Relaxed crystal structures

Cu3MnS4 (P-43m), relaxed in r2SCAN:
{"group": "P-43m", "cell": {"a": 5.402}, "sites": [["Cu", "3c", 0, 0.5, 0.5], ["Mn", "1b", 0.5, 0.5, 0.5], ["S", "4e", 0.2673, 0.2673, 0.2673]]}

Cu2MnGeS4 (Pmn21), relaxed in r2SCAN:
{"group": "Pmn2_1", "cell": {"a": 7.569, "b": 6.467, "c": 6.216}, "sites": [["Cu", "4b", 0.2504, 0.3267, 0], ["Mn", "2a", 0, 0.8399, 0.994], ["Ge", "2a", 0, 0.1731, 0.4935], ["S", "2a", 0, 0.843, 0.3823], ["S", "2a", 0, 0.1866, 0.8552], ["S", "4b", 0.2385, 0.3402, 0.3669]]}

KCuMnS2 (I-4m2), relaxed in r2SCAN:
{"group": "I-4m2", "cell": {"a": 3.92, "c": 13.258}, "sites": [["K", "2a", 0, 0, 0], ["Cu", "2c", 0, 0.5, 0.25], ["Mn", "2d", 0, 0.5, 0.75], ["S", "4e", 0, 0, 0.3538]]}

Cu2Mn2GeS5 (C2), relaxed in r2SCAN:
{"group": "C2", "cell": {"a": 12.106, "b": 5.396, "c": 8.49, "beta": 135.68}, "sites": [["Ge", "2a", 0, 0, 0], ["Mn", "4c", 0.0958, 0.5009, 0.7924], ["Cu", "4c", 0.2968, 0.5201, 0.3994], ["S", "4c", 0.1952, 0.2508, 0.1093], ["S", "4c", 0.6025, 0.2724, 0.3], ["S", "2b", 0, 0.2394, 0.5]]}

LiCuMnS2 (Fdd2), relaxed in r2SCAN:
{"group": "Fdd2", "cell": {"a": 8.185, "b": 7.927, "c": 10.906}, "sites": [["Mn", "8a", 0, 0, 0.997], ["Cu", "8a", 0, 0, 0.2568], ["Li", "8a", 0, 0, 0.5253], ["S", "16b", 0.2341, 0.9921, 0.1323]]}

LiCuMnSe2 (Fdd2), relaxed in r2SCAN:
{"group": "Fdd2", "cell": {"a": 8.554, "b": 8.293, "c": 11.498}, "sites": [["Mn", "8a", 0, 0, 0.997], ["Cu", "8a", 0, 0, 0.2475], ["Li", "8a", 0, 0, 0.5153], ["Se", "16b", 0.2384, 0.9933, 0.1277]]}

LiCuMnS2 (I212121), relaxed in r2SCAN:
{"group": "I2_12_12_1", "cell": {"a": 5.745, "b": 5.635, "c": 10.857}, "sites": [["Mn", "4c", 0, 0.25, 0.1106], ["Cu", "4c", 0, 0.25, 0.375], ["Li", "4c", 0, 0.25, 0.6402], ["S", "4a", 0.7774, 0, 0.25], ["S", "4b", 0.25, 0.9816, 0]]}

LiCuMnSe2 (I-4), relaxed in r2SCAN:
{"group": "I-4", "cell": {"a": 5.919, "c": 11.542}, "sites": [["Cu", "2a", 0, 0, 0], ["Cu", "2c", 0, 0.5, 0.25], ["Mn", "4f", 0, 0.5, 0.9933], ["Li", "4e", 0, 0, 0.258], ["Se", "8g", 0.2344, 0.2502, 0.1242]]}

LiCuMnSe2 (P3m1), relaxed in r2SCAN:
{"group": "P3m1", "cell": {"a": 4.046, "c": 6.691}, "sites": [["Li", "1a", 0, 0, 0], ["Cu", "1b", "1/3", "2/3", 0.6687], ["Mn", "1c", "2/3", "1/3", 0.4248], ["Se", "1b", "1/3", "2/3", 0.2825], ["Se", "1c", "2/3", "1/3", 0.7985]]}

LiCuMnS2 (P4222), relaxed in r2SCAN:
{"group": "P4_222", "cell": {"a": 5.476, "c": 5.798}, "sites": [["Cu", "2a", 0, 0, 0], ["Mn", "2c", 0, 0.5, 0], ["Li", "2d", 0, 0.5, 0.5], ["S", "4n", 0.2431, 0.2431, 0.25]]}

LiCuMnSe2 (I-4), relaxed in HSE06:
{"group": "I-4", "cell": {"a": 5.972, "c": 11.672}, "sites": [["Cu", "2a", 0, 0, 0], ["Cu", "2c", 0, 0.5, 0.25], ["Mn", "4f", 0, 0.5, 0.9917], ["Li", "4e", 0, 0, 0.2573], ["Se", "8g", 0.2332, 0.2509, 0.1246]]}

Cu2ZnMn2Se4 (Fmm2), relaxed in r2SCAN:
{"group": "Fmm2", "cell": {"a": 8.119, "b": 8.297, "c": 11.353}, "sites": [["Cu", "4a", 0, 0, 0], ["Zn", "4a", 0, 0, 0.2466], ["Cu", "4a", 0, 0, 0.7702], ["Mn", "8b", 0.25, 0.25, 0.0023], ["Se", "8d", 0.2541, 0, 0.1296], ["Se", "8c", 0, 0.2535, 0.8711]]}

LiCuMnSe2 (P2/m), relaxed in r2SCAN:
{"group": "P2/m", "cell": {"a": 6.965, "b": 4.021, "c": 6.69, "beta": 90.37}, "sites": [["Li", "1a", 0, 0, 0], ["Li", "1e", 0.5, 0.5, 0], ["Mn", "2m", 0.331, 0, 0.6291], ["Cu", "2n", 0.8376, 0.5, 0.6071], ["Se", "2m", 0.3262, 0, 0.2511], ["Se", "2n", 0.8387, 0.5, 0.2331]]}

LiCuMnSe2 (P21/m), relaxed in r2SCAN:
{"group": "P2_1/m", "cell": {"a": 7.077, "b": 4.005, "c": 6.727, "beta": 87.24}, "sites": [["Li", "2e", 0.7067, 0.25, -0.0085], ["Mn", "2e", 0.0933, 0.25, 0.6314], ["Cu", "2e", 0.5659, 0.75, 0.6042], ["Se", "2e", 0.1053, 0.25, 0.2547], ["Se", "2e", 0.5862, 0.75, 0.2356]]}
